Relaxed structures: P63/mmc Sr(0001) on P63/mmc AuSn(0001)

1 cell of Sr(0001) on 1 of AuSn(0001), with [2-1-10] along [11-20]; the film is strained by +1.4% and +1.4% in the plane and −0.5% along its normal. The learned potential PET-MAD placed the film on the substrate, for up to three pairs of terminations. DFT then relaxed up to 6 Å on each side of the interface, with the rest of the substrate held and the rest of the film rigid, and the same atoms of each slab alone.

The interface (Au5Sn5Sr4), relaxed in r2SCAN+rVV10:
14
Lattice="4.3343 0 0 -2.1671 3.7536 0 0 0 38.4" pbc="T T F"
Sn 2.16 1.251 6.833
Au 4.328 0 8.019
Sn -0.003 2.502 9.467
Au 2.165 3.753 10.896
Sn 2.167 1.251 12.305
Au 0 0 13.701
Sn -0.031 2.519 15.165
Au 4.313 0.011 16.489
Sn 2.153 1.258 17.895
Au 4.327 0.003 19.311
Sr -0.009 2.506 21.05
Sr 4.295 0.026 24.775
Sr -0.025 2.522 28.266
Sr 4.31 0.013 31.698

The strained slab of P63/mmc Sr(0001) alone (Sr4), relaxed in r2SCAN+rVV10:
4
Lattice="4.3343 0 0 -2.1671 3.7536 0 0 0 24" pbc="T T F"
Sr -0.056 2.551 6.821
Sr 4.272 0.034 10.252
Sr -0.057 2.552 13.747
Sr 4.278 0.042 17.178

The interface (Au5Sn5Sr4), relaxed in r2SCAN+rVV10:
14
Lattice="4.3343 0 0 -2.1671 3.7536 0 0 0 38.4" pbc="T T F"
Au 2.161 3.743 6.627
Sn 2.163 1.244 7.799
Au 0.003 0.003 9.437
Sn 0.002 2.504 10.795
Au 0 0 12.236
Sn 2.167 1.251 13.632
Au 4.316 0.011 15.034
Sn -0.046 2.532 16.442
Au 4.323 0.011 17.87
Sn 2.172 1.252 18.979
Sr -2.152 3.75 21.266
Sr 2.216 1.237 24.842
Sr -2.129 3.75 28.322
Sr 2.206 1.24 31.753
